Relaxed structures from a DFT study of Mg on Al's site at the prismatic stacking fault on (11-20) in AlN (P63mc)

They can include metastable forms and reference structures, such as a clean host or a free molecule. Learned potentials proposed many of the starting structures, and made any amorphous part.

A guest at one site (Al119MgN120, charge -1), relaxed in r2SCAN:
240
Lattice="9.9579 0 0 0 10.7633 0 -2.4895 0 23.4933" pbc="T T T"
Al 0.006 0.898 0.713
N 3.086 0.897 0.714
Al 4.985 0.898 0.718
N 8.064 0.898 0.712
N 0.596 4.487 0.711
Al 2.496 4.487 0.718
N 5.575 4.487 0.714
Al 7.475 4.487 0.717
Al 0.006 6.28 0.716
N 3.086 6.28 0.715
Al 4.985 6.28 0.718
N 8.064 6.28 0.714
N 0.596 9.867 0.713
Al 2.496 9.868 0.719
N 5.575 9.868 0.715
Al 7.475 9.868 0.718
N 0.597 1.797 2.254
Al 2.496 1.796 2.27
N 5.576 1.797 2.264
Al 7.475 1.797 2.269
Al 0.008 3.59 2.268
N 3.087 3.59 2.266
Al 4.986 3.59 2.271
N 8.065 3.59 2.265
N 0.597 7.178 2.263
Al 2.497 7.178 2.272
N 5.576 7.178 2.267
Al 7.476 7.178 2.271
Al 0.007 8.971 2.272
N 3.086 8.971 2.267
Al 4.986 8.971 2.273
N 8.065 8.971 2.267
Al 0.007 0.897 3.81
N 3.09 0.9 3.813
Al 4.988 0.899 3.823
N 8.065 0.9 3.812
N 0.599 4.49 3.81
Al 2.497 4.488 3.825
N 5.577 4.487 3.818
Al 7.478 4.489 3.824
Al 0.009 6.283 3.823
N 3.088 6.282 3.819
Al 4.987 6.281 3.826
N 8.066 6.283 3.819
N 0.598 9.868 3.816
Al 2.498 9.871 3.827
N 5.577 9.868 3.819
Al 7.477 9.87 3.827
N 0.598 1.794 5.336
Al 2.495 1.795 5.376
N 5.582 1.795 5.366
Al 7.482 1.799 5.376
Al 0.014 3.587 5.371
N 3.089 3.592 5.372
Al 4.989 3.587 5.378
N 8.07 3.595 5.369
N 0.601 7.184 5.364
Al 2.5 7.183 5.38
N 5.579 7.178 5.372
Al 7.479 7.186 5.378
Al 0.012 8.977 5.385
N 3.09 8.975 5.373
Al 4.99 8.972 5.383
N 8.07 8.977 5.373
Al 0.017 0.904 6.914
N 3.104 0.899 6.91
Al 4.99 0.887 6.922
N 8.067 0.91 6.92
N 0.601 4.506 6.899
Al 2.496 4.5 6.928
N 5.583 4.483 6.921
Al 7.481 4.501 6.925
Al 0.007 6.281 6.918
N 3.095 6.292 6.925
Al 4.991 6.273 6.93
N 8.066 6.296 6.924
N 0.6 9.861 6.934
Al 2.498 9.88 6.936
N 5.588 9.858 6.928
Al 7.488 9.882 6.937
N 0.656 1.86 8.339
Al 2.501 1.819 8.471
N 5.566 1.794 8.461
Al 7.467 1.82 8.488
Al 0.023 3.574 8.452
N 3.109 3.611 8.475
Al 4.991 3.571 8.483
N 8.079 3.606 8.467
N 0.608 7.153 8.463
Al 2.498 7.202 8.488
N 5.593 7.165 8.48
Al 7.487 7.206 8.493
Al 4.993 8.95 8.492
Al 0.024 8.95 8.52
N 3.108 8.976 8.473
N 8.081 8.985 8.484
Al 5.01 0.893 10.009
Mg 0.051 0.978 10.013
N 3.093 0.957 10.01
N 7.949 0.981 10.017
N 0.61 4.419 9.999
N 5.598 4.422 10.007
Al 2.507 4.483 10.003
Al 7.497 4.481 10.003
Al 0.027 6.284 10.008
N 3.103 6.341 10.008
Al 5 6.276 10.007
N 8.086 6.34 10.009
Al 2.503 9.846 10.025
N 5.584 9.791 10.014
Al 7.488 9.901 10.008
N 0.655 9.664 10.067
Al 2.511 0.874 11.835
Al 7.479 0.899 11.81
N 5.575 0.952 11.833
N 3.104 4.418 11.813
N 8.083 4.419 11.814
Al 0.023 4.475 11.808
Al 5.001 4.482 11.809
N 0.615 6.322 11.82
Al 2.509 6.272 11.812
N 5.593 6.338 11.814
Al 7.492 6.273 11.809
N 3.128 9.791 11.827
N 8.08 9.808 11.818
Al 0.033 9.877 11.809
Al 5.006 9.866 11.817
N 0.661 0.894 11.945
Al 4.992 1.812 13.343
N 0.608 3.59 13.349
Al 2.501 3.557 13.331
N 5.592 3.598 13.343
Al 7.485 3.562 13.332
Al 0.014 7.191 13.332
N 3.101 7.16 13.344
Al 4.993 7.197 13.331
N 8.078 7.16 13.342
Al 2.496 8.945 13.33
Al 7.49 8.95 13.328
Al 0.019 1.794 13.365
N 3.112 1.789 13.364
N 8.075 1.785 13.355
N 0.607 8.959 13.359
N 5.597 8.971 13.351
N 0.6 0.899 14.94
Al 2.496 0.886 14.897
N 5.583 0.901 14.905
Al 7.481 0.884 14.895
Al 0.01 4.489 14.892
N 3.09 4.475 14.895
Al 4.988 4.492 14.889
N 8.069 4.476 14.896
N 0.6 6.279 14.898
Al 2.498 6.266 14.89
N 5.58 6.284 14.894
Al 7.479 6.267 14.889
Al 0.014 9.871 14.893
N 3.09 9.856 14.898
Al 4.989 9.873 14.89
N 8.072 9.856 14.899
Al 4.989 1.794 16.446
Al 2.499 3.583 16.442
N 5.577 3.59 16.447
Al 7.477 3.584 16.442
Al 0.01 7.175 16.442
N 3.089 7.17 16.446
Al 4.989 7.176 16.441
N 8.067 7.171 16.446
Al 2.498 8.965 16.442
N 5.578 8.969 16.449
Al 7.479 8.966 16.441
Al 0.007 1.795 16.462
N 3.091 1.79 16.455
N 8.065 1.792 16.455
N 0.599 3.589 16.453
N 0.599 8.966 16.455
N 0.598 0.896 18.016
Al 2.497 0.895 18
N 5.576 0.896 18.005
Al 7.475 0.895 17.999
N -1.893 4.484 18.001
Al 0.008 4.486 17.998
N 3.087 4.483 18.001
Al 4.986 4.485 17.995
N 0.597 6.278 18.003
Al 2.497 6.277 17.995
N 5.576 6.278 18
Al 7.476 6.277 17.995
N -1.892 9.864 18.002
Al 0.008 9.866 17.999
N 3.087 9.864 18.003
Al 4.986 9.866 17.996
Al 7.475 3.587 19.55
Al 4.985 7.175 19.549
Al 7.475 8.969 19.55
N -1.894 1.794 19.555
Al 0.006 1.794 19.557
N 3.086 1.794 19.556
Al 4.985 1.794 19.551
N 0.596 3.588 19.555
Al 2.496 3.587 19.55
N 5.575 3.588 19.552
N -1.893 7.175 19.552
Al 0.007 7.176 19.55
N 3.086 7.175 19.552
N 0.596 8.968 19.556
Al 2.496 8.968 19.551
N 5.575 8.969 19.553
N 0.596 0.896 21.109
Al 2.495 0.897 21.105
N 5.574 0.897 21.105
Al 7.474 0.897 21.103
N -1.894 4.486 21.104
Al 0.006 4.486 21.104
N 3.085 4.485 21.105
Al 4.985 4.485 21.103
N 0.596 6.279 21.106
Al 2.495 6.279 21.104
N 5.574 6.279 21.104
Al 7.474 6.279 21.103
N -1.894 9.867 21.105
Al 0.006 9.866 21.105
N 3.085 9.866 21.105
Al 4.985 9.866 21.104
N -1.894 1.795 22.653
Al 0.006 1.795 22.659
N 3.085 1.795 22.656
Al 4.984 1.795 22.657
N 0.595 3.589 22.657
Al 2.495 3.589 22.658
N 5.574 3.589 22.655
Al 7.474 3.589 22.656
N -1.894 7.177 22.655
Al 0.006 7.176 22.658
N 3.085 7.177 22.656
Al 4.985 7.176 22.657
N 0.595 8.97 22.658
Al 2.495 8.97 22.658
N 5.574 8.97 22.656
Al 7.474 8.97 22.657

A guest at one site (Al119MgN120, charge -1), relaxed in r2SCAN:
240
Lattice="9.9579 0 0 0 10.7633 0 -2.4895 0 23.4933" pbc="T T T"
Al 0.008 0.895 0.716
N 3.087 0.896 0.712
Al 4.987 0.896 0.719
N 8.066 0.896 0.712
N 0.598 4.485 0.702
Al 2.497 4.484 0.717
N 5.576 4.485 0.711
Al 7.475 4.484 0.716
Al 0.008 6.278 0.716
N 3.087 6.278 0.713
Al 4.987 6.278 0.719
N 8.066 6.278 0.712
N 0.598 9.866 0.711
Al 2.497 9.866 0.719
N 5.576 9.866 0.714
Al 7.476 9.866 0.719
N 0.599 1.792 2.26
Al 2.499 1.794 2.272
N 5.578 1.792 2.266
Al 7.478 1.793 2.272
Al 0.008 3.585 2.258
N 3.091 3.586 2.26
Al 4.989 3.587 2.271
N 8.066 3.586 2.259
N 0.599 7.176 2.259
Al 2.498 7.174 2.273
N 5.578 7.175 2.266
Al 7.478 7.174 2.272
Al 0.01 8.969 2.27
N 3.089 8.968 2.266
Al 4.988 8.968 2.273
N 8.067 8.969 2.265
Al 0.012 0.898 3.825
N 3.092 0.896 3.815
Al 4.991 0.896 3.828
N 8.07 0.897 3.816
N 0.6 4.48 3.785
Al 2.497 4.481 3.824
N 5.583 4.483 3.813
Al 7.483 4.483 3.825
Al 0.015 6.273 3.821
N 3.09 6.276 3.818
Al 4.99 6.274 3.827
N 8.071 6.278 3.815
N 0.601 9.869 3.811
Al 2.501 9.867 3.826
N 5.58 9.865 3.818
Al 7.479 9.868 3.825
N 0.602 1.786 5.37
Al 2.502 1.795 5.381
N 5.589 1.787 5.373
Al 7.49 1.797 5.383
Al 0.021 3.596 5.366
N 3.103 3.581 5.36
Al 4.993 3.582 5.374
N 8.07 3.59 5.368
N 0.602 7.188 5.352
Al 2.499 7.177 5.38
N 5.584 7.173 5.37
Al 7.484 7.175 5.378
Al 0.011 8.965 5.368
N 3.095 8.971 5.371
Al 4.993 8.964 5.379
N 8.068 8.971 5.37
N 0.648 4.539 6.809
Al 0.021 0.869 6.937
N 3.105 0.895 6.917
Al 4.994 0.881 6.928
N 8.071 0.897 6.927
Al 2.499 4.499 6.916
N 5.566 4.482 6.914
Al 7.472 4.489 6.936
Al 0.021 6.263 6.908
N 3.104 6.298 6.928
Al 4.993 6.27 6.928
N 8.071 6.288 6.923
N 0.602 9.831 6.917
N 5.586 9.85 6.93
Al 2.499 9.874 6.928
Al 7.485 9.873 6.93
N 0.657 1.645 8.479
Al 2.5 1.799 8.489
N 5.577 1.767 8.482
Al 7.476 1.821 8.489
Mg 0.026 3.551 8.471
N 3.101 3.592 8.478
Al 5.006 3.565 8.488
N 7.952 3.596 8.479
N 0.612 7.156 8.475
Al 2.502 7.191 8.488
N 5.596 7.163 8.482
Al 7.492 7.189 8.488
Al 0.02 8.934 8.489
Al 4.994 8.942 8.489
N 3.101 8.978 8.482
N 8.083 8.974 8.481
Al 0.027 0.868 9.998
N 3.114 0.949 10.02
Al 5 0.886 10.008
N 8.08 0.946 10.01
N 5.572 4.429 10.026
Al 2.505 4.481 10.016
Al 7.481 4.486 10.004
Al 0.037 6.254 10.013
Al 4.997 6.278 10.012
N 8.087 6.344 10.015
N 3.108 6.353 10.018
N 0.613 9.762 10.033
N 5.595 9.793 10.016
Al 2.506 9.862 10.011
Al 7.493 9.862 10.008
N 0.655 4.454 10.101
N 0.612 0.946 11.819
Al 2.508 0.891 11.81
Al 7.493 0.892 11.808
N 5.596 0.956 11.818
N 3.114 4.437 11.834
N 8.078 4.433 11.826
Al 0.026 4.51 11.832
Al 4.999 4.501 11.82
Al 2.495 6.281 11.812
Al 7.497 6.281 11.812
N 0.604 6.386 11.843
N 5.6 6.354 11.82
N 3.104 9.8 11.823
N 8.08 9.799 11.822
Al 0.02 9.857 11.819
Al 4.999 9.867 11.814
Al 0.013 1.818 13.327
N 3.097 1.787 13.343
Al 4.99 1.818 13.329
N 8.078 1.787 13.342
Al 2.501 3.572 13.333
N 5.589 3.598 13.349
Al 7.481 3.571 13.333
N 3.099 7.17 13.35
Al 4.989 7.2 13.334
Al 2.499 8.949 13.338
Al 7.476 8.951 13.338
N 0.609 3.599 13.359
Al 0.005 7.213 13.352
N 8.072 7.173 13.355
N 0.608 8.99 13.364
N 5.586 8.982 13.35
N 0.598 0.912 14.898
Al 2.496 0.892 14.89
N 5.577 0.909 14.894
Al 7.476 0.892 14.889
Al 0.008 4.497 14.898
N 3.088 4.479 14.901
Al 4.986 4.496 14.892
N 8.067 4.48 14.899
N 0.598 6.29 14.906
Al 2.497 6.272 14.892
N 5.576 6.288 14.898
Al 7.474 6.271 14.894
Al 0.006 9.886 14.9
N 3.088 9.864 14.899
Al 4.985 9.88 14.893
N 8.065 9.864 14.899
Al 0.008 1.801 16.444
N 3.086 1.794 16.447
Al 4.986 1.799 16.442
N 8.065 1.795 16.446
Al 2.497 3.588 16.445
N 5.576 3.592 16.448
Al 7.476 3.588 16.444
Al 0.007 7.182 16.449
N 3.086 7.177 16.449
Al 4.985 7.18 16.444
N 8.064 7.177 16.45
Al 2.496 8.97 16.445
N 5.575 8.975 16.448
Al 7.475 8.97 16.445
N 0.597 3.594 16.453
N 0.596 8.976 16.452
N 0.596 0.9 18.001
Al 2.495 0.898 17.997
N 5.575 0.9 17.999
Al 7.474 0.898 17.996
N -1.894 4.487 18.001
Al 0.006 4.489 18
N 3.085 4.487 18.002
Al 4.985 4.488 17.997
N 0.596 6.282 18.004
Al 2.496 6.28 17.998
N 5.574 6.282 18.001
Al 7.474 6.28 17.998
N -1.894 9.868 18.002
Al 0.006 9.871 18
N 3.085 9.868 18.002
Al 4.985 9.869 17.997
Al 7.474 3.589 19.549
N -1.894 1.795 19.551
Al 0.006 1.796 19.551
N 3.085 1.795 19.552
Al 4.984 1.796 19.55
N 0.595 3.589 19.553
Al 2.495 3.589 19.551
N 5.574 3.589 19.551
N -1.894 7.178 19.552
Al 0.005 7.178 19.553
N 3.085 7.178 19.553
Al 4.984 7.177 19.551
N 0.595 8.971 19.553
Al 2.495 8.971 19.552
N 5.574 8.971 19.552
Al 7.474 8.971 19.551
N 0.595 0.898 21.103
Al 2.495 0.898 21.105
N 5.574 0.897 21.102
Al 7.474 0.897 21.103
N -1.894 4.486 21.1
Al 0.006 4.486 21.105
N 3.085 4.486 21.103
Al 4.984 4.486 21.103
N 0.596 6.279 21.104
Al 2.495 6.279 21.105
N 5.574 6.279 21.103
Al 7.474 6.279 21.104
N -1.894 9.868 21.103
Al 0.006 9.868 21.106
N 3.085 9.868 21.104
Al 4.985 9.867 21.105
N -1.894 1.794 22.652
Al 0.006 1.794 22.658
N 3.086 1.794 22.655
Al 4.985 1.794 22.658
N 0.597 3.587 22.653
Al 2.496 3.588 22.658
N 5.575 3.587 22.652
Al 7.474 3.587 22.653
N -1.893 7.176 22.653
Al 0.006 7.176 22.659
N 3.086 7.176 22.655
Al 4.985 7.176 22.658
N 0.596 8.969 22.655
Al 2.496 8.97 22.659
N 5.575 8.969 22.654
Al 7.475 8.969 22.657

A guest at one site (Al119MgN120, charge -1), relaxed in r2SCAN:
240
Lattice="9.9579 0 0 0 10.7633 0 -2.4895 0 23.4933" pbc="T T T"
Al 0.008 0.895 0.706
N 3.09 0.896 0.707
Al 4.988 0.897 0.717
N 8.065 0.896 0.706
N 0.599 4.486 0.706
Al 2.498 4.484 0.72
N 5.577 4.485 0.712
Al 7.478 4.484 0.719
Al 0.009 6.279 0.717
N 3.088 6.278 0.712
Al 4.988 6.278 0.72
N 8.067 6.279 0.711
N 0.599 9.866 0.706
Al 2.499 9.867 0.718
N 5.578 9.866 0.711
Al 7.477 9.867 0.719
N 0.599 1.792 2.234
Al 2.496 1.791 2.271
N 5.582 1.795 2.26
Al 7.482 1.793 2.272
Al 0.014 3.584 2.269
N 3.09 3.587 2.266
Al 4.989 3.586 2.273
N 8.07 3.588 2.263
N 0.6 7.181 2.257
Al 2.5 7.178 2.272
N 5.579 7.177 2.264
Al 7.479 7.178 2.272
Al 0.012 8.974 2.272
N 3.091 8.97 2.263
Al 4.99 8.971 2.274
N 8.069 8.97 2.263
Al 0.02 0.91 3.817
N 3.102 0.892 3.807
Al 4.992 0.896 3.821
N 8.069 0.9 3.815
N 0.601 4.502 3.799
Al 2.497 4.487 3.826
N 5.584 4.486 3.815
Al 7.483 4.485 3.825
Al 0.01 6.279 3.815
N 3.095 6.281 3.816
Al 4.992 6.277 3.825
N 8.067 6.282 3.815
N 0.601 9.864 3.816
Al 2.5 9.869 3.827
N 5.588 9.864 3.819
Al 7.489 9.87 3.83
N 0.647 1.858 5.261
Al 2.499 1.804 5.366
N 5.564 1.8 5.362
Al 7.473 1.793 5.386
Al 0.022 3.585 5.361
N 3.103 3.606 5.376
Al 4.993 3.59 5.377
N 8.07 3.596 5.372
N 0.602 7.151 5.362
Al 2.499 7.179 5.376
N 5.586 7.167 5.376
Al 7.486 7.179 5.379
Al 0.022 8.955 5.388
N 3.104 8.966 5.364
Al 4.994 8.963 5.377
N 8.071 8.968 5.375
Mg 0.035 0.89 6.931
N 3.087 0.907 6.933
Al 5.002 0.888 6.929
N 7.945 0.908 6.932
N 0.602 4.474 6.932
Al 2.499 4.493 6.929
N 5.588 4.478 6.933
Al 7.489 4.49 6.929
Al 0.018 6.265 6.929
N 3.092 6.29 6.933
Al 4.992 6.267 6.929
N 8.075 6.287 6.933
N 0.649 9.728 6.932
N 5.566 9.843 6.932
Al 2.498 9.863 6.928
Al 7.473 9.887 6.928
Al 2.5 1.821 8.506
N 5.573 1.793 8.498
Al 7.474 1.811 8.48
Al 0.021 3.565 8.507
N 3.109 3.61 8.487
Al 4.993 3.57 8.491
N 8.078 3.6 8.489
N 0.61 7.147 8.496
Al 2.499 7.2 8.49
N 5.593 7.162 8.484
Al 7.486 7.199 8.487
Al 0.023 8.937 8.477
Al 4.994 8.945 8.49
N 3.112 8.973 8.495
N 8.079 8.975 8.483
N 0.654 1.847 8.607
Al 0.022 0.903 10.019
Al 5.002 0.891 10.01
N 3.117 0.951 10.024
N 8.075 0.961 10.019
N 5.594 4.426 10.016
N 0.609 4.455 10.021
Al 2.501 4.494 10.004
Al 7.49 4.49 10.006
Al 0.016 6.284 10.016
N 3.105 6.346 10.017
Al 5 6.277 10.007
N 8.076 6.347 10.019
N 0.611 9.793 10.019
N 5.599 9.798 10.016
Al 2.507 9.869 10.005
Al 7.496 9.871 10.002
N 0.613 0.943 11.836
Al 2.508 0.886 11.812
Al 7.487 0.888 11.811
N 5.592 0.953 11.823
N 3.099 4.423 11.817
N 8.08 4.425 11.82
Al 0.019 4.495 11.813
Al 4.995 4.489 11.81
Al 2.506 6.278 11.812
N 5.589 6.342 11.82
Al 7.484 6.276 11.813
N 0.611 6.35 11.829
N 3.102 9.795 11.82
N 8.081 9.799 11.819
Al 0.02 9.863 11.812
Al 4.997 9.866 11.81
Al 0.009 1.812 13.335
N 3.096 1.784 13.345
Al 4.988 1.813 13.332
N 8.074 1.784 13.345
N 0.605 3.595 13.344
Al 2.498 3.564 13.33
N 5.584 3.596 13.342
Al 7.478 3.565 13.331
Al 0.007 7.199 13.34
N 3.096 7.165 13.348
Al 4.987 7.197 13.334
N 8.073 7.166 13.348
Al 2.497 8.945 13.334
Al 7.477 8.947 13.332
N 5.586 8.977 13.346
N 0.606 8.976 13.351
N 0.597 0.904 14.899
Al 2.495 0.887 14.891
N 5.576 0.904 14.894
Al 7.474 0.887 14.89
Al 0.006 4.492 14.891
N 3.086 4.475 14.893
Al 4.984 4.493 14.89
N 8.065 4.476 14.893
N 0.596 6.284 14.898
Al 2.495 6.267 14.892
N 5.575 6.284 14.895
Al 7.473 6.267 14.892
Al 0.006 9.876 14.893
N 3.086 9.858 14.895
Al 4.985 9.875 14.891
N 8.065 9.858 14.894
Al 0.006 1.796 16.445
N 3.085 1.791 16.445
Al 4.985 1.795 16.442
N 8.064 1.791 16.444
N 0.596 3.589 16.445
Al 2.496 3.584 16.442
N 5.574 3.589 16.443
Al 7.475 3.584 16.442
Al 0.006 7.177 16.445
N 3.085 7.172 16.445
Al 4.985 7.177 16.443
N 8.064 7.172 16.445
N 0.596 8.971 16.446
Al 2.496 8.966 16.443
N 5.574 8.971 16.444
Al 7.475 8.966 16.442
N 0.595 0.897 17.998
Al 2.495 0.895 17.996
N 5.574 0.897 17.997
Al 7.474 0.895 17.995
N -1.895 4.483 17.996
Al 0.005 4.485 17.997
N 3.084 4.483 17.997
Al 4.984 4.485 17.996
N 0.595 6.278 17.999
Al 2.495 6.277 17.997
N 5.574 6.278 17.998
Al 7.474 6.277 17.996
N -1.895 9.865 17.997
Al 0.006 9.866 17.997
N 3.085 9.865 17.998
Al 4.984 9.866 17.996
N -1.894 1.793 19.545
N 3.085 1.793 19.548
Al 4.984 1.793 19.549
N 0.595 3.587 19.549
N 5.574 3.587 19.548
Al 7.474 3.587 19.549
N -1.894 7.175 19.548
N 3.085 7.175 19.549
N 0.595 8.968 19.549
N 5.574 8.968 19.548
Al 7.474 8.968 19.55
Al 0.006 1.793 19.55
Al 2.495 3.587 19.55
Al 0.006 7.175 19.551
Al 4.984 7.175 19.551
Al 2.495 8.968 19.551
N 0.596 0.896 21.099
Al 2.495 0.896 21.103
N 5.574 0.896 21.098
Al 7.474 0.896 21.099
N -1.894 4.485 21.098
Al 0.006 4.484 21.104
N 3.085 4.484 21.101
Al 4.985 4.484 21.104
N 0.596 6.278 21.101
Al 2.496 6.278 21.105
N 5.575 6.278 21.101
Al 7.475 6.278 21.103
N -1.894 9.865 21.099
Al 0.006 9.866 21.104
N 3.085 9.866 21.101
Al 4.985 9.866 21.104
N -1.892 1.794 22.642
N -1.892 7.175 22.65
Al 0.007 1.793 22.657
N 3.086 1.794 22.65
Al 4.986 1.794 22.656
N 0.597 3.587 22.653
Al 2.497 3.587 22.659
N 5.576 3.587 22.652
Al 7.476 3.587 22.656
Al 0.007 7.175 22.659
N 3.086 7.175 22.653
Al 4.986 7.175 22.658
N 0.597 8.968 22.652
Al 2.497 8.969 22.659
N 5.576 8.968 22.652
Al 7.476 8.968 22.656

A guest at one site (Al119MgN120, charge -1), relaxed in r2SCAN:
240
Lattice="9.9579 0 0 0 10.7633 0 -2.4895 0 23.4933" pbc="T T T"
Al 0.012 0.901 0.719
N 3.091 0.896 0.71
Al 4.991 0.898 0.722
N 8.07 0.897 0.71
N 0.6 4.482 0.681
Al 2.497 4.481 0.718
N 5.583 4.485 0.707
Al 7.483 4.483 0.719
Al 0.015 6.275 0.716
N 3.09 6.277 0.712
Al 4.99 6.276 0.72
N 8.071 6.278 0.71
N 0.601 9.871 0.705
Al 2.5 9.867 0.719
N 5.58 9.867 0.711
Al 7.479 9.868 0.719
N 0.601 7.192 2.247
N 0.601 1.791 2.264
Al 2.501 1.795 2.274
N 5.588 1.791 2.266
Al 7.489 1.796 2.277
Al 0.021 3.6 2.264
N 3.103 3.581 2.254
Al 4.993 3.586 2.269
N 8.07 3.589 2.262
Al 2.498 7.176 2.273
N 5.584 7.177 2.263
Al 7.484 7.174 2.272
Al 0.01 8.969 2.262
N 3.095 8.97 2.263
Al 4.993 8.968 2.272
N 8.068 8.97 2.263
N 0.648 4.548 3.706
Al 0.022 0.882 3.835
N 3.104 0.89 3.81
Al 4.994 0.891 3.824
N 8.071 0.892 3.821
Al 2.499 4.492 3.813
N 5.565 4.491 3.809
Al 7.474 4.481 3.833
Al 0.023 6.275 3.809
N 3.103 6.294 3.822
Al 4.993 6.28 3.824
N 8.071 6.283 3.818
N 0.602 9.842 3.808
Al 2.499 9.867 3.823
N 5.586 9.858 3.822
Al 7.486 9.867 3.826
N 0.648 1.657 5.38
Al 2.5 1.781 5.379
N 5.566 1.773 5.38
Al 7.475 1.804 5.379
Mg 0.036 3.585 5.378
N 3.088 3.59 5.38
Al 5.004 3.584 5.379
N 7.945 3.59 5.38
N 0.603 7.17 5.38
Al 2.502 7.176 5.379
N 5.589 7.173 5.38
Al 7.492 7.173 5.379
Al 0.02 8.962 5.379
N 3.093 8.975 5.38
Al 4.994 8.964 5.379
N 8.075 8.971 5.38
Al 0.021 0.871 6.919
N 3.104 0.896 6.947
Al 4.992 0.881 6.931
N 8.07 0.898 6.936
Al 2.498 4.501 6.942
N 5.564 4.483 6.95
Al 7.472 4.489 6.921
Al 0.021 6.265 6.946
N 3.103 6.301 6.936
Al 4.992 6.271 6.931
N 8.071 6.29 6.939
Al 2.498 9.875 6.932
N 5.586 9.85 6.937
Al 7.485 9.874 6.929
N 0.602 9.833 6.95
N 0.647 4.539 7.051
N 0.609 1.781 8.488
Al 2.501 1.815 8.486
N 5.596 1.782 8.487
Al 7.489 1.817 8.483
Al 0.021 3.576 8.494
N 3.111 3.589 8.499
Al 4.993 3.564 8.492
N 8.078 3.596 8.491
N 0.609 7.18 8.508
Al 2.498 7.196 8.489
N 5.592 7.167 8.492
Al 7.485 7.194 8.489
Al 0.011 8.946 8.5
Al 4.993 8.945 8.49
N 3.103 8.977 8.491
N 8.076 8.978 8.492
Al 0.019 0.899 10.007
Al 4.997 0.896 10.005
N 3.101 0.96 10.017
N 8.08 0.961 10.016
N 0.609 4.403 10.048
N 5.594 4.418 10.021
Al 2.502 4.478 10.01
Al 7.49 4.484 10.008
Al 0.022 6.263 10.01
N 3.099 6.336 10.015
Al 4.996 6.27 10.006
N 8.082 6.338 10.017
N 0.611 9.809 10.021
N 5.59 9.804 10.016
Al 2.507 9.871 10.007
Al 7.486 9.872 10.007
Al 2.505 0.894 11.812
Al 7.485 0.895 11.811
N 0.609 0.963 11.821
N 5.589 0.961 11.817
N 3.102 4.422 11.822
N 8.076 4.423 11.824
Al 0.014 4.488 11.826
Al 4.997 4.488 11.814
N 0.61 6.342 11.824
Al 2.505 6.272 11.812
N 5.588 6.343 11.817
Al 7.485 6.274 11.812
N 3.099 9.804 11.818
N 8.078 9.805 11.818
Al 0.016 9.874 11.813
Al 4.995 9.872 11.811
Al 0.008 1.816 13.336
N 3.095 1.785 13.344
Al 4.986 1.815 13.333
N 8.073 1.785 13.344
Al 2.498 3.566 13.335
N 5.584 3.596 13.346
Al 7.475 3.566 13.336
Al 0.007 7.199 13.334
N 3.094 7.167 13.343
Al 4.986 7.198 13.332
N 8.073 7.168 13.343
Al 2.497 8.948 13.332
Al 7.476 8.948 13.332
N 0.605 8.98 13.344
N 5.583 8.979 13.343
N 0.606 3.596 13.353
N 0.596 0.904 14.894
Al 2.494 0.887 14.892
N 5.575 0.904 14.892
Al 7.473 0.887 14.892
Al 0.005 4.495 14.896
N 3.086 4.477 14.894
Al 4.984 4.495 14.892
N 8.064 4.478 14.894
N 0.596 6.287 14.894
Al 2.494 6.269 14.892
N 5.575 6.287 14.892
Al 7.473 6.269 14.891
Al 0.005 9.876 14.893
N 3.085 9.858 14.893
Al 4.984 9.876 14.891
N 8.064 9.859 14.892
Al 0.006 1.796 16.445
N 3.085 1.791 16.443
Al 4.985 1.796 16.443
N 8.064 1.791 16.442
N 0.596 3.59 16.445
Al 2.496 3.585 16.444
N 5.574 3.59 16.443
Al 7.474 3.585 16.443
Al 0.006 7.178 16.445
N 3.085 7.173 16.443
Al 4.985 7.178 16.443
N 8.064 7.173 16.442
N 0.596 8.972 16.444
Al 2.496 8.967 16.444
N 5.574 8.972 16.442
Al 7.474 8.967 16.443
N 0.596 0.897 17.997
Al 2.495 0.896 17.998
N 5.574 0.897 17.996
Al 7.474 0.895 17.996
N -1.894 4.484 17.994
Al 0.006 4.485 17.998
N 3.085 4.484 17.996
Al 4.985 4.485 17.997
N 0.596 6.279 17.997
Al 2.495 6.277 17.998
N 5.574 6.279 17.996
Al 7.474 6.277 17.996
N -1.894 9.865 17.995
Al 0.006 9.867 17.998
N 3.085 9.865 17.997
Al 4.985 9.867 17.997
N -1.893 1.793 19.546
N 3.086 1.793 19.548
N 0.597 3.587 19.547
N 5.575 3.587 19.546
Al 7.475 3.586 19.547
N -1.893 7.175 19.545
N 3.086 7.175 19.548
N 0.596 8.969 19.548
N 5.575 8.969 19.547
Al 0.007 1.794 19.552
Al 4.985 1.793 19.551
Al 2.496 3.587 19.551
Al 0.006 7.175 19.552
Al 4.985 7.175 19.551
Al 2.496 8.969 19.552
Al 7.475 8.968 19.55
N 0.598 0.896 21.099
Al 2.497 0.896 21.106
N 5.576 0.896 21.099
Al 7.476 0.895 21.103
N -1.892 4.485 21.09
Al 0.007 4.484 21.104
N 3.087 4.485 21.098
Al 4.986 4.484 21.103
N 0.597 6.278 21.1
Al 2.497 6.278 21.106
N 5.576 6.278 21.099
Al 7.477 6.278 21.103
N -1.892 9.866 21.097
Al 0.008 9.866 21.106
N 3.087 9.866 21.1
Al 4.987 9.866 21.105
N -1.89 1.793 22.647
N 0.601 3.586 22.648
N 5.576 3.586 22.647
Al 7.476 3.586 22.646
N -1.891 7.177 22.647
Al 0.01 1.794 22.659
N 3.089 1.793 22.652
Al 4.988 1.793 22.659
Al 2.499 3.587 22.658
Al 0.009 7.174 22.66
N 3.088 7.175 22.652
Al 4.989 7.174 22.66
N 0.599 8.968 22.652
Al 2.499 8.969 22.66
N 5.577 8.969 22.652
Al 7.478 8.969 22.657
